Relaxed structures: amorphous SiO2/HfO2 with an oxide layer of 75% Nd and 25% Hg

Each slab has the added oxide between SiO2 below and HfO2 above. Learned potentials melted, quenched and relaxed it. DFT then relaxed only its middle, for up to 12 steps.

A slab (Hf24Hg2Nd6O107Si24), relaxed in r2SCAN:
163
Lattice="10.5 0 0 0 10.5 0 0 0 29" pbc="T T F"
O 4.682 3.587 5.189
O 3.889 1.062 5.274
O 7.399 4.626 5.301
O 5.248 6.187 5.267
O 4.439 8.883 5.364
O 2.062 2.992 5.626
O 0.279 1.008 5.706
Si 5.783 4.693 5.685
Si 3.622 2.554 5.912
O 9.86 3.636 5.878
O 9.553 6.292 6.035
O 8.658 9.953 5.962
Si 5.192 7.603 6.061
Si 4.602 10.347 6.071
O 6.201 0.14 6.238
Si 0.587 2.57 6.198
Si 8.778 4.847 6.202
O 6.732 8.081 6.339
O 0.325 8.695 6.473
Si 10.162 10.208 6.503
Si 7.301 9.563 6.741
Si 10.303 7.266 7.127
O 5.727 4.439 7.277
O 4.367 7.405 7.432
O 3.867 2.398 7.532
O 4.069 10.345 7.616
O 8.222 4.952 7.748
O 1.017 6.368 7.743
O 0.714 2.523 7.814
O 10.142 0.188 8.057
O 7.586 9.566 8.344
Si 6.739 4.906 8.435
O 9.318 7.638 8.371
Si 4.22 1.172 8.558
Si 10.347 1.604 8.825
O 8.848 2.195 8.911
Si 4.479 6.776 8.905
O 3.329 5.626 8.978
O 5.671 1.338 9.248
Si 1.71 5.916 9.178
O 5.951 6.125 9.193
Si 8.477 8.663 9.361
O 6.871 3.843 9.66
O 3.221 1.39 9.796
O 4.126 7.89 10.003
O 2.082 9.682 9.982
Si 8.109 2.881 10.146
O 1.217 4.687 10.103
O 1.547 7.221 10.095
O 0.619 1.357 10.206
O 7.215 8.205 10.339
O 9.464 9.329 10.481
Si 2.621 8.302 10.61
Si 2.038 0.667 10.652
Si 5.821 1.425 10.874
O 9.181 3.735 10.924
O 7.456 1.707 11.096
O 5.587 10.355 11.376
Si 6.489 8.971 11.579
O 5.136 2.57 11.727
Si 1.38 4.551 11.764
Nd 5.082 4.893 11.855
Si 9.389 9.439 12.124
O 2.362 0.559 12.216
O 7.786 5.532 12.232
O 2.774 8.326 12.166
O 1.405 3.068 12.319
Si 9.054 4.557 12.335
O 2.749 5.262 12.337
O 0.035 5.282 12.447
O 7.755 9.544 12.494
O 5.689 8.036 12.573
O 9.928 0.277 12.797
O 9.787 8.074 12.906
O 8.845 3.401 13.463
Nd 3.965 9.813 13.491
Nd 7.803 1.291 13.713
Hg 1.131 7.984 13.812
O 5.463 5.411 13.859
Nd 1.044 1.632 13.976
Nd 7.446 7.059 13.977
O 5.719 0.607 14.463
O 3.006 8.027 14.771
Nd 2.466 5.046 14.854
O 3.071 0.837 15.063
O 9.38 1.618 15.233
O 4.232 3.469 15.186
O 0.67 3.735 15.157
O 7.903 5.07 15.287
Hf 9.27 3.581 15.652
Hf 5.863 4.725 15.727
Hf 4.731 1.636 15.855
O 6.152 6.905 15.856
O 8.583 8.021 15.888
O 6.756 2.653 16.024
O 1.271 6.649 16.223
Hg 10.328 9.049 16.342
O 3.834 5.729 16.761
Hf 3.098 7.797 16.79
O 1.761 9.496 17.122
Hf 7.51 6.922 17.293
O 8.769 0.085 17.612
O 5.612 0.741 17.574
O 9.076 3.037 17.626
O 6.446 5.117 17.63
O 4.643 8.653 17.584
O 9.18 5.724 17.669
Hf 7.523 1.594 17.77
O 4.347 3.396 17.896
O 1.796 4.564 17.852
Si 3.356 4.716 18.041
Hf 0.63 6.277 18.151
O 2.276 7.453 18.68
O 7.185 8.327 18.682
O 10.279 8.104 18.782
Hf 5.436 9.74 18.999
Hf 8.831 4.332 19.215
Hf 1.746 9.388 19.214
O 7.175 2.86 19.307
Hf 5.696 4.211 19.298
Hf 8.876 9.481 19.263
O 3.909 5.289 19.483
O 3.565 10.301 19.622
O 0.167 0.027 19.719
O 7.181 0.231 19.678
O 0.027 5.239 19.776
O 7.266 5.474 19.807
O 1.905 4.137 21.372
O 5.404 4.136 21.371
O 8.899 4.138 21.374
O 1.915 9.387 21.368
O 5.416 9.386 21.373
O 8.91 9.389 21.369
O 1.907 1.416 21.562
O 5.409 1.415 21.569
O 8.908 1.419 21.566
O 1.909 6.665 21.566
O 5.411 6.666 21.568
O 8.91 6.666 21.567
Hf 0.157 0.303 21.848
Hf 3.658 0.302 21.852
Hf 7.159 0.302 21.855
Hf 0.158 5.552 21.855
Hf 3.659 5.553 21.853
Hf 7.158 5.551 21.856
Hf 1.905 2.888 22.955
Hf 5.405 2.89 22.957
Hf 8.905 2.888 22.959
Hf 1.911 8.14 22.954
Hf 5.413 8.139 22.958
Hf 8.912 8.139 22.956
O 0.15 4.184 23.328
O 3.654 4.187 23.329
O 7.148 4.184 23.332
O 0.161 9.435 23.321
O 3.663 9.438 23.329
O 7.164 9.435 23.331
O 0.157 1.741 23.379
O 3.653 1.744 23.378
O 7.157 1.741 23.383
O 0.162 6.993 23.382
O 3.66 6.996 23.378
O 7.162 6.992 23.383

A slab (Hf24Hg2Nd6O107Si24), relaxed in r2SCAN:
163
Lattice="10.5 0 0 0 10.5 0 0 0 30" pbc="T T F"
O 6.951 3.549 5.486
O 6.337 0.711 5.555
O 8.089 6.135 5.811
O 4.456 2.57 5.856
O 9.718 8.455 5.868
Si 6.037 2.273 5.997
O 7.079 8.586 6.038
O 1.895 8.942 6.02
O 0.237 0.528 6.162
Si 8.378 7.651 6.403
O 2.039 2.406 6.493
Si 7.242 4.876 6.458
O 3.613 6.975 6.547
Si 0.393 9.435 6.462
O 4.548 9.423 6.527
Si 6.135 9.835 6.477
O 5.799 5.492 6.852
Si 3.227 8.515 6.875
O 9.952 2.892 6.984
Si 0.662 1.818 7.069
Si 3.451 2.865 7.112
O 3.433 4.455 7.394
Si 4.321 5.8 7.418
O 6.229 2.314 7.595
O 8.01 4.345 7.803
O 8.595 7.397 7.991
O 6.647 10.227 7.974
O 0.296 9.447 8.075
Si 8.977 3.139 8.266
O 2.76 8.645 8.449
O 3.767 2.085 8.529
Si 6.831 1.205 8.595
O 0.946 1.65 8.679
O 8.358 1.677 8.697
O 4.397 6.359 8.914
Si 1.286 8.733 9.136
O 0.512 7.299 9.313
O 9.922 3.575 9.517
Si 8.04 7.227 9.577
O 5.996 1.393 9.949
Si 0.786 2.748 9.918
Si 4.373 1.613 9.971
O 2.034 3.82 10.071
O 6.53 6.752 10.111
O 8.337 8.694 10.245
O 3.79 0.161 10.3
O 9.024 6.115 10.281
Si 4.892 6.688 10.361
O 1.714 9.236 10.616
Si 10.48 6.71 10.745
O 4.391 8.163 10.778
Si 3.307 9.332 11.034
O 3.948 5.604 11.188
O 0.629 2.013 11.315
O 4.137 2.558 11.255
Si 2.474 4.827 11.304
O 1.17 5.833 11.368
Si 8.905 8.921 11.787
O 10.077 7.78 11.913
O 9.538 10.362 12.087
Hg 8.243 3.486 12.459
O 3.287 9.471 12.627
O 2.474 4.152 12.773
O 7.616 8.642 12.765
Hf 0.591 0.857 12.938
Si 4.107 2.318 12.882
Hg 6.289 10.074 12.956
O 5.116 1.1 13.354
O 2.657 1.732 13.369
O 4.981 3.557 13.54
O 2.394 7.263 13.932
Si 2.504 8.836 13.911
O 1.062 9.633 13.97
O 10.223 1.482 14.524
O 6.403 5.668 14.561
Nd 1.98 5.227 14.741
Si 5.451 4.377 14.877
O 3.21 9.491 15.202
O 8.374 7.502 15.381
Nd 8.051 1.661 15.483
O 4.071 4.794 15.609
Si 6.896 6.845 15.616
O 5.777 8.013 15.65
O 6.188 3.348 15.932
O 10.444 5.366 16.087
O 6.175 0.203 16.333
Nd 0.818 10.184 16.279
O 1.872 3.398 16.431
Hf 4.617 9.327 16.615
O 9.103 0.109 16.758
O 0.643 7.844 16.913
O 8.961 3.041 17.023
Hf 9.355 6.908 17.044
O 7.254 6.136 17.055
Nd 4.059 2.975 17.191
O 3.382 7.816 17.346
O 3.045 0.469 17.399
Hf 0.278 3.889 17.409
Nd 7.299 4.121 18.325
Nd 7.476 10.236 18.377
O 9.328 5.455 18.528
Hf 1.971 7.353 18.512
O 5.499 9.043 18.482
O 6.23 1.918 18.616
O 0.625 1.988 18.636
O 4.972 4.796 18.553
O 1.336 5.344 18.707
O 9.073 8.318 18.739
O 1.314 9.302 18.903
Hf 2.273 0.781 19.214
O 3.478 2.421 19.413
O 3.5 7.201 20.037
O 9 0.268 20.056
O 8.908 3.609 20.131
Hf 10.229 9.106 20.181
O 3.713 0 20.343
Hf 5.169 1.795 20.292
Hf 10.383 5.23 20.251
Hf 4.787 5.579 20.306
Hf 4.842 8.848 20.317
Hf 10.007 1.99 20.35
O 0.576 7.183 20.625
O 6.047 7.065 20.725
O 6.206 0.015 20.766
O 0.927 0.329 20.827
O 0.901 3.616 20.842
O 5.883 3.705 20.794
O 4.911 1.898 22.431
O 10.162 1.898 22.425
O 4.912 5.398 22.432
O 10.162 5.399 22.426
O 4.913 8.897 22.431
O 10.163 8.897 22.427
O 2.19 1.893 22.627
O 7.438 1.893 22.627
O 2.19 5.393 22.625
O 7.438 5.394 22.626
O 2.191 8.893 22.623
O 7.44 8.892 22.627
Hf 1.078 0.143 22.91
Hf 6.327 0.142 22.916
Hf 1.077 3.643 22.91
Hf 6.326 3.643 22.915
Hf 1.077 7.143 22.909
Hf 6.326 7.143 22.915
Hf 3.663 1.892 24.016
Hf 8.915 1.892 24.011
Hf 3.662 5.392 24.015
Hf 8.914 5.393 24.012
Hf 3.662 8.892 24.014
Hf 8.915 8.891 24.013
O 2.518 0.143 24.438
O 4.958 0.145 24.388
O 7.77 0.142 24.439
O 10.209 0.147 24.383
O 2.517 3.644 24.438
O 4.958 3.645 24.389
O 7.769 3.643 24.438
O 10.209 3.644 24.382
O 2.517 7.143 24.437
O 4.958 7.146 24.389
O 7.769 7.142 24.44
O 10.21 7.146 24.384

A slab (Hf24Hg2Nd6O107Si24), relaxed in r2SCAN:
163
Lattice="10.5 0 0 0 10.5 0 0 0 29" pbc="T T F"
O 7.549 8.555 5.003
O 10.416 8.448 5.14
O 9.002 6.321 5.184
O 5.518 10.246 5.348
O 6.22 2.295 5.535
Si 8.935 7.883 5.544
O 3.552 1.296 5.645
O 8.865 1.651 5.728
O 2.024 6.709 5.797
O 2.268 9.375 5.756
O 0.997 1.225 5.873
O 0.493 4.634 5.943
Si 5.123 1.172 6.025
O 8.237 4.099 5.994
Si 1.264 8.144 6.044
Si 6.49 9.203 6.082
Si 7.66 2.62 6.247
Si 9.44 5.14 6.213
Si 2.34 0.419 6.279
Si 10.136 1.412 6.698
Si 1.809 5.321 6.663
O 5.609 8.139 6.938
O 3.163 4.462 6.966
O 7.305 10.165 7.13
O 8.773 8.165 7.153
O 9.89 0.076 7.576
O 0.75 8.021 7.593
O 5.156 1.197 7.663
O 10.246 2.674 7.727
O 9.471 5.821 7.69
O 2.434 0.303 7.889
O 7.465 2.416 7.851
Si 8.641 9.618 7.855
O 1.423 5.681 8.216
O 5.323 3.706 8.363
Si 4.047 4.688 8.358
O 4.529 6.225 8.369
Si 0.167 6.698 8.389
Si 5.025 7.752 8.414
Si 6.013 2.256 8.56
O 3.753 8.69 8.83
Si 2.919 9.997 9.24
Si 10.036 2.704 9.39
O 8.721 9.324 9.425
O 3.224 4.417 9.668
O 6.031 7.89 9.697
O 1.087 2.804 9.928
O 9.085 3.895 9.852
O 9.513 1.286 9.953
O 10.39 6.742 9.983
O 3.83 0.523 10.069
O 5.752 2.167 10.15
O 1.94 9.376 10.404
Si 2.205 3.684 10.647
Nd 8.136 5.763 10.583
Si 8.884 10.465 10.63
O 7.293 0.275 10.858
Si 4.466 1.637 11.014
Si 5.523 7.699 11.309
O 3.267 2.676 11.435
O 3.896 7.721 11.394
O 1.494 4.871 11.487
Si 0.512 6.183 11.51
O 6.226 6.329 11.73
Si 2.511 8.533 11.737
O 9.594 9.895 11.913
O 1.402 7.387 12.056
Si 6.507 0.017 12.245
O 9.622 5.858 12.209
O 5.989 8.966 12.236
O 5.163 1.016 12.339
Hg 0.836 0.1 13.031
O 2.707 9.503 13.005
O 0.737 2.437 13.392
O 7.385 0.361 13.507
Hg 2.609 3.014 14.054
O 8.761 2.903 14.45
O 4.417 3.706 14.366
O 9.067 7.42 14.619
Nd 6.471 2.416 14.762
Si 10.286 2.519 14.828
Nd 8.076 9.251 15.077
Nd 8.868 5.411 15.344
Nd 4.378 5.831 15.338
Nd 4.084 9.415 15.315
O 0.116 1.024 15.45
O 2.675 7.568 15.423
O 0.416 3.897 15.488
O 5.835 7.853 15.525
O 6.56 4.547 15.62
O 5.857 0.46 15.716
Hf 1.411 7.654 16.999
O 2.433 9.694 16.974
O 2.539 5.584 17.059
O 2.266 2.395 17.206
O 7.504 2.374 17.222
O 10.438 6.018 17.194
O 10.421 9.245 17.241
O 7.701 6.029 17.339
O 7.571 9.402 17.301
O 5.058 2.512 17.409
Hf 0.97 0.701 17.492
O 10.266 2.449 17.548
O 5.119 5.923 17.464
O 4.989 9.37 17.537
Hf 1.089 4.12 17.586
Hf 6.277 0.686 17.718
Hf 6.413 4.174 17.696
Hf 6.325 7.682 17.742
O 2.528 7.657 18.665
Hf 3.609 2.412 18.837
Hf 9.058 9.338 18.849
Hf 8.853 2.377 18.9
Hf 3.656 5.844 18.894
Hf 9.093 6.024 18.885
Hf 3.552 9.465 18.913
O 2.453 0.669 19.05
O 7.8 0.629 19.101
O 2.508 4.132 19.132
O 7.856 4.175 19.074
O 10.321 0.563 19.243
O 7.778 7.708 19.167
O 4.988 0.694 19.327
O 5.055 4.214 19.33
O 10.368 4.314 19.28
O 5.009 7.616 19.357
O 10.305 7.661 19.358
O 3.899 2.424 20.996
O 9.151 2.427 20.986
O 3.9 5.921 20.996
O 9.152 5.92 20.986
O 3.904 9.421 20.994
O 9.155 9.419 20.986
O 1.179 2.416 21.188
O 6.426 2.42 21.191
O 1.179 5.915 21.19
O 6.428 5.918 21.192
O 1.182 9.416 21.185
O 6.429 9.418 21.187
Hf 0.069 0.665 21.47
Hf 5.316 0.668 21.48
Hf 0.066 4.166 21.473
Hf 5.314 4.17 21.481
Hf 0.069 7.665 21.471
Hf 5.317 7.669 21.479
Hf 2.65 2.415 22.58
Hf 7.904 2.419 22.574
Hf 2.651 5.915 22.58
Hf 7.905 5.917 22.575
Hf 2.651 9.415 22.578
Hf 7.905 9.417 22.572
O 9.199 0.671 22.94
O 9.197 4.171 22.947
O 9.199 7.667 22.942
O 1.505 0.664 23.001
O 3.947 0.669 22.951
O 6.76 0.668 23.001
O 1.504 4.163 23.003
O 3.945 4.17 22.954
O 6.757 4.168 23.004
O 1.505 7.667 23.002
O 3.947 7.668 22.951
O 6.759 7.67 23.002

A slab (Hf24Hg2Nd6O107Si24), relaxed in r2SCAN:
163
Lattice="10.5 0 0 0 10.5 0 0 0 29" pbc="T T F"
O 6.747 2.186 5.14
O 5.884 4.93 5.054
O 7.482 9.965 5.206
O 4.007 6.961 5.338
O 6.456 7.503 5.352
O 4.28 2.982 5.503
O 2.08 8.963 5.546
O 2.395 1.121 5.622
Si 5.82 3.424 5.71
O 1.711 3.65 5.706
O 1.597 6.34 5.675
Si 5.43 6.338 5.781
Si 7.099 0.85 6.006
Si 2.645 7.499 6.028
Si 7.484 8.54 6.018
Si 2.865 2.581 6.143
O 9.919 5.189 6.125
O 8.898 7.745 6.064
Si 1.023 4.974 6.317
Si 1.762 10.338 6.377
O 0.201 0.15 6.706
O 5.765 0.5 6.906
O 8.332 1.097 7.026
Si 9.241 6.435 6.955
O 6.34 3.605 7.25
O 5.428 6.012 7.396
O 7.943 5.783 7.646
O 2.886 7.628 7.632
O 7.07 8.876 7.566
O 3.097 2.569 7.742
Si 9.657 0.679 7.836
O 2.472 10.2 7.82
O 1.308 4.886 7.919
Si 6.574 5.019 8.033
O 10.321 6.966 8.076
Si 6.027 9.979 8.156
O 10.076 2.051 8.631
Si 3.154 8.936 8.554
O 4.735 9.194 8.684
O 9.43 9.932 8.843
Si 0.535 5.812 9.034
Si 3.235 2.857 9.326
O 6.602 0.213 9.489
O 3.598 4.466 9.477
O 6.449 5.022 9.62
O 1.764 2.58 9.995
O 9.928 5.054 9.966
Si 0.296 1.972 10.119
O 1.677 6.197 10.113
O 2.838 8.881 10.119
O 4.184 1.938 10.229
Si 9.72 9.692 10.423
Si 3.058 5.511 10.583
O 0.211 0.471 10.751
O 10.405 8.376 10.98
O 5.648 8.779 10.965
Si 6.675 10.055 10.981
Si 6.947 5.31 11.14
O 3.966 6.793 11.074
Si 4.071 8.424 11.102
O 8.252 9.717 11.204
O 10.123 2.817 11.314
Si 9.526 4.306 11.362
O 7.928 4.027 11.467
O 7.788 6.613 11.499
O 3.009 4.588 11.944
O 5.676 5.107 12.101
O 6.17 0.432 12.259
Nd 3.984 1.202 12.341
O 3.569 9.141 12.487
O 9.974 5.04 12.746
Nd 9.46 7.452 12.745
Si 4.376 4.624 12.878
O 4.658 3.149 13.456
Hf 3.466 7.683 13.926
O 2.146 0.751 13.983
O 3.961 5.672 14.039
O 5.671 7.954 14.015
O 9.06 9.479 13.962
Hg 0.331 10.348 14.037
O 1.592 7.062 14.065
Hg 8.365 3.997 14.263
Nd 6.818 10.384 14.555
O 4.555 0.883 15.111
Nd 1.59 4.96 15.137
O 7.33 5.706 15.309
Si 2.934 1.148 15.423
O 7.603 2.207 15.375
O 2.824 2.764 15.586
O 3.812 8.29 15.725
O 9.953 4.83 15.777
Hf 5.951 7.112 15.766
Nd 5.192 3.213 15.852
O 7.152 8.789 16.021
O 4.667 5.39 16.523
O 2.256 0.238 16.63
O 9.492 0.298 17.12
Hf 8.774 5.723 17.118
O 9.674 7.582 17.189
O 7.035 0.478 17.44
Hf 8.35 2.035 17.359
O 1.995 4.486 17.398
O 7.555 3.997 17.506
O 1.943 7.284 17.454
Hf 3.139 9.044 17.519
O 7.181 7.013 17.587
Hf 8.397 9.144 17.685
Hf 3.36 5.86 18.016
O 4.551 7.646 18.037
O 5.231 2.515 18.181
O 10.059 2.655 18.256
O 4.307 10.274 18.523
O 10.052 5.558 18.746
Nd 0.717 0.543 18.785
Hf 5.895 0.648 19.049
Hf 0.919 3.964 19.029
Hf 0.506 7.444 18.953
Hf 6.304 3.963 19.141
Hf 6.087 7.213 19.209
O 9.814 9.078 19.208
O 4.873 5.428 19.292
O 1.992 9.052 19.309
O 6.994 9.175 19.379
O 7.405 2.186 19.534
O 1.967 2.326 19.594
O 2.029 5.75 19.637
O 7.383 5.661 19.664
O 0.846 0.456 21.218
O 6.097 0.454 21.22
O 0.842 3.944 21.229
O 6.093 3.943 21.222
O 0.844 7.442 21.218
O 6.095 7.444 21.216
O 3.37 0.447 21.409
O 8.621 0.45 21.416
O 3.367 3.943 21.422
O 8.618 3.947 21.425
O 3.366 7.441 21.407
O 8.618 7.448 21.413
Hf 2.251 2.194 21.708
Hf 7.502 2.198 21.71
Hf 2.25 5.691 21.707
Hf 7.503 5.696 21.705
Hf 2.255 9.194 21.695
Hf 7.505 9.198 21.703
Hf 4.837 0.443 22.8
Hf 10.09 0.448 22.803
Hf 4.838 3.942 22.805
Hf 10.086 3.946 22.811
Hf 4.835 7.441 22.795
Hf 10.087 7.447 22.8
O 0.878 2.193 23.182
O 3.687 2.189 23.234
O 6.126 2.196 23.179
O 8.939 2.196 23.239
O 0.877 5.699 23.179
O 3.688 5.697 23.231
O 6.126 5.695 23.172
O 8.937 5.702 23.233
O 0.878 9.198 23.163
O 3.688 9.192 23.221
O 6.126 9.195 23.167
O 8.939 9.197 23.231

A slab (Hf24Hg2Nd6O107Si24), relaxed in r2SCAN:
163
Lattice="10.5 0 0 0 10.5 0 0 0 29" pbc="T T F"
O 0.84 8.941 5.093
O 9.098 7.178 5.335
O 5.346 7.885 5.412
O 3.725 9.862 5.356
O 6.382 10.398 5.546
O 8.989 4.465 5.597
O 1.665 0.791 5.659
O 8.192 1.866 5.752
O 2.261 3.598 5.824
O 4.191 5.452 5.788
O 6.791 5.821 5.812
Si 2.143 9.735 5.797
Si 9.937 8.491 5.872
Si 5.168 9.394 5.979
O 8.937 9.77 5.961
Si 8.383 5.905 6.082
Si 5.375 6.476 6.21
Si 7.77 0.373 6.26
Si 1.586 2.216 6.422
Si 9.028 3.075 6.449
O 0.037 2.566 6.628
Si 2.922 4.879 6.616
O 1.899 6.135 6.855
O 2.336 8.826 7.158
O 10.449 7.977 7.326
Si 1.474 7.513 7.634
O 5.347 9.317 7.608
O 8.534 5.994 7.707
O 2.355 1.893 7.808
O 5.153 6.781 7.807
O 7.542 0.557 7.856
O 8.458 3.424 7.947
O 3.437 4.273 8.047
Si 5.214 8.133 8.723
Si 8.52 4.809 8.817
Si 2.932 2.97 8.862
O 1.738 7.208 9.195
Si 7.995 0.584 9.396
O 9.559 0.188 9.541
O 4.26 2.352 9.593
O 3.919 8.533 9.604
O 7.152 4.64 9.701
O 6.361 7.648 9.773
O 9.741 4.965 9.884
O 1.992 3.625 9.983
O 1.523 9.678 9.97
O 7.748 2.036 10.071
Si 2.413 8.342 10.199
O 7.016 10.123 10.273
Si 0.259 10.443 10.633
Si 7.268 3.395 10.72
O 0.884 1.387 11.053
Si 4.561 2.183 11.17
Si 6.043 7.192 11.326
O 4.816 0.624 11.435
O 5.889 3.127 11.549
Si 9.853 4.739 11.5
Nd 2.837 5.499 11.537
O 4.987 6.016 11.524
O 2.377 7.686 11.636
Si 6.062 10.097 11.585
O 8.452 3.847 11.802
O 10.172 9.67 11.916
Si 1.575 2.479 11.992
O 3.25 2.729 11.977
O 0.673 3.88 11.991
Hg 8.857 8.174 11.982
O 5.549 8.625 11.969
O 7.424 6.749 12.089
O 10.131 6.046 12.369
O 6.964 0.102 12.836
O 1.414 2.054 13.531
O 2.888 5.155 13.772
Nd 7.189 3.993 13.889
O 5.384 2.015 14.014
Si 6.626 1.011 14.13
O 7.961 1.865 14.406
Nd 0.642 5.561 14.473
O 9.264 4.264 14.648
O 4.175 8.718 14.752
Hg 1.777 9.363 14.949
Nd 10.179 2.214 15.092
Nd 3.198 2.435 15.058
Nd 4.1 6.367 15.328
O 6.38 10.455 15.377
O 5.729 4.46 15.509
O 1.7 7.362 15.529
Si 5.467 9.067 15.6
O 1.619 0.799 15.719
O 1.445 3.819 15.665
O 6.314 7.686 15.651
O 5.25 2.18 17.185
O 5.196 9.399 17.203
O 0.147 5.769 17.317
O 2.716 5.794 17.339
O 0.072 9.275 17.317
O 0.06 2.268 17.36
O 7.783 2.318 17.359
Hf 6.418 4.057 17.422
O 7.802 5.754 17.421
O 5.276 5.94 17.413
O 2.649 2.325 17.471
O 7.748 9.306 17.535
O 2.558 9.268 17.564
Hf 6.594 0.597 17.699
Hf 1.324 4.045 17.718
Hf 1.31 7.519 17.698
Hf 6.657 7.451 17.74
Hf 1.34 0.518 17.755
Hf 4.043 2.271 18.917
Hf 9.163 2.317 18.915
Hf 9.227 5.742 18.894
Hf 9.238 9.284 18.909
O 5.146 4.024 19.014
Hf 3.985 5.825 18.961
Hf 3.986 9.302 18.98
O 10.371 7.528 19.138
O 5.189 0.523 19.156
O 10.348 0.537 19.162
O 10.368 4.022 19.169
O 5.173 7.644 19.171
O 2.654 0.566 19.381
O 7.846 0.611 19.354
O 7.858 4.028 19.354
O 2.633 4.092 19.358
O 2.614 7.483 19.368
O 7.912 7.49 19.382
O 9.043 2.296 21.046
O 9.046 5.782 21.046
O 9.04 9.284 21.045
O 3.794 2.285 21.054
O 3.796 5.791 21.053
O 3.792 9.287 21.054
O 1.268 2.29 21.24
O 6.516 2.29 21.241
O 1.271 5.79 21.245
O 6.519 5.788 21.238
O 1.266 9.29 21.24
O 6.515 9.29 21.241
Hf 2.386 0.539 21.536
Hf 7.632 0.539 21.529
Hf 2.388 4.039 21.536
Hf 7.639 4.039 21.531
Hf 2.388 7.54 21.538
Hf 7.635 7.539 21.528
Hf 5.054 2.287 22.636
Hf 10.301 2.288 22.63
Hf 5.056 5.787 22.634
Hf 10.3 5.786 22.632
Hf 5.051 9.287 22.637
Hf 10.299 9.287 22.629
O 3.76 0.537 23.008
O 9.009 0.54 22.994
O 3.765 4.04 23.006
O 9.012 4.041 23.007
O 3.762 7.54 23.009
O 9.01 7.536 22.998
O 0.949 0.538 23.058
O 6.202 0.539 23.061
O 0.953 4.037 23.06
O 6.207 4.038 23.059
O 0.951 7.54 23.061
O 6.205 7.537 23.057

A slab (Hf24Hg2Nd6O107Si24), relaxed in r2SCAN:
163
Lattice="10.5 0 0 0 10.5 0 0 0 30" pbc="T T F"
O 9.739 0.756 5.481
O 1.187 9.284 5.611
O 9.006 8.667 5.809
O 8.738 3.546 5.908
O 8.251 6.157 5.893
Si 10.173 9.781 6.068
O 3.973 8.956 6.21
O 6.047 0.08 6.326
O 2.245 6.961 6.268
Si 9.345 2.083 6.392
O 5.645 2.652 6.418
O 3.972 4.904 6.417
O 6.487 8.022 6.479
Si 2.411 8.58 6.483
Si 8.047 7.609 6.606
Si 8.325 4.835 6.83
O 3.032 2.526 6.936
Si 5.438 9.182 6.886
Si 4.377 3.445 7.05
Si 6.451 1.424 7.13
O 0.265 2.458 7.058
Si 2.793 5.747 7.197
O 8.058 1.578 7.252
Si 1.647 2.975 7.691
O 1.712 4.614 7.668
O 6.914 4.845 7.677
O 10.213 9.863 7.689
O 9.506 5.06 7.942
O 2.159 9.079 8.019
O 8.411 7.379 8.215
O 3.34 6.514 8.509
O 5.422 9.258 8.529
O 4.755 3.789 8.61
O 0.404 7.352 8.612
Si 0.667 8.96 8.633
O 5.941 1.275 8.663
Si 9.608 6.411 8.841
O 1.731 2.239 9.12
Si 6.05 4.673 9.058
Si 5.999 10.42 9.555
O 5.422 5.991 9.845
O 9.777 1.37 9.926
Si 3.941 6.69 9.987
O 0.614 9.6 10.031
O 7.552 10.211 10.14
O 6.87 3.849 10.232
O 0.077 3.864 10.228
Si 0.567 2.316 10.285
O 9.358 6.126 10.401
O 4.891 0.088 10.728
O 4.007 8.164 10.668
Si 8.76 0.562 10.92
O 2.819 6.021 10.996
Si 9.888 4.865 11.275
Si 3.905 9.561 11.525
Si 0.792 9.492 11.595
O 7.894 1.709 11.678
Si 7.358 3.272 11.706
O 0.96 2.001 11.807
O 2.338 10.03 11.762
O 9.777 10.148 11.95
O 0.946 7.932 12.033
O 8.697 4.175 12.086
Si 1.8 6.535 12.145
O 0.573 5.437 12.257
O 6.409 3.354 12.985
O 4.529 9.447 12.996
O 3.231 2.112 13.063
Si 1.658 2.056 13.306
O 2.442 6.434 13.627
Nd 4.863 1.149 14.194
O 1.186 3.413 14.155
O 1.127 0.886 14.326
O 9.379 5.447 14.476
Nd 4.463 7.772 14.596
Hf 0.8 5.362 14.679
Nd 7.417 4.021 15.009
O 6.504 6.821 15.073
Hg 8.651 7.398 15.209
Hg 0.052 9.473 15.396
O 6.227 2.131 15.698
O 4.925 9.805 15.698
O 0.859 7.217 15.78
O 8.998 2.475 15.922
O 3.524 1.938 16.073
Nd 1.21 2.27 16.359
O 5.399 4.542 16.471
O 1.168 4.718 16.534
O 4.441 7.508 16.821
O 8.052 5.629 16.964
O 0.385 0.152 17.138
Hf 6.066 6.288 17.12
Hf 4.953 2.661 17.182
Si 8.601 2.14 17.436
Hf 1.125 6.443 17.639
Hf 5.023 9.437 17.634
O 8.403 0.617 17.989
O 7.319 3.008 18.106
O 9.815 2.972 18.26
O 6.449 8.162 18.369
O 5.198 0.907 18.534
O 3.494 3.309 18.524
O 2.854 6.259 18.601
O 0.254 8.2 18.594
O 3.356 9.311 18.648
Hf 8.353 4.879 18.863
O 10.279 5.632 18.874
O 6.421 5.56 18.971
Hf 10.028 10.227 19.03
O 1.068 1.123 19.39
Hf 3.474 4.602 19.996
Nd 3.199 0.745 20.089
Nd 6.991 1.769 20.132
Hf 10.451 2.659 20.213
Hf 6.418 7.272 20.232
Hf 3.159 7.833 20.151
O 8.329 6.415 20.293
Hf 10.181 7.253 20.307
O 9.185 1.096 20.354
O 4.623 6.385 20.456
O 9.045 8.988 20.487
O 8.657 3.691 20.6
O 5.069 3.598 20.702
O 1.714 3.691 20.674
O 1.63 6.586 20.672
O 5.108 8.964 20.689
O 1.836 9.329 20.749
O 3.411 2.508 22.329
O 6.899 2.505 22.332
O 10.386 2.507 22.326
O 3.421 7.759 22.322
O 6.911 7.756 22.327
O 10.401 7.758 22.324
O 3.409 5.034 22.525
O 6.905 5.036 22.53
O 10.403 5.033 22.524
O 3.407 10.287 22.515
O 6.905 10.287 22.524
O 10.402 10.285 22.517
Hf 1.654 3.927 22.809
Hf 5.157 3.921 22.818
Hf 8.651 3.921 22.815
Hf 1.655 9.176 22.802
Hf 5.157 9.172 22.806
Hf 8.653 9.171 22.808
Hf 3.403 1.257 23.91
Hf 6.901 1.258 23.917
Hf 10.398 1.258 23.909
Hf 3.412 6.512 23.91
Hf 6.91 6.512 23.917
Hf 10.407 6.51 23.91
O 1.652 0.117 24.327
O 5.149 0.112 24.333
O 8.654 0.112 24.335
O 1.646 2.557 24.276
O 5.151 2.555 24.295
O 8.645 2.555 24.293
O 1.658 5.37 24.333
O 5.156 5.366 24.341
O 8.66 5.365 24.339
O 1.662 7.81 24.273
O 5.162 7.809 24.285
O 8.658 7.808 24.287
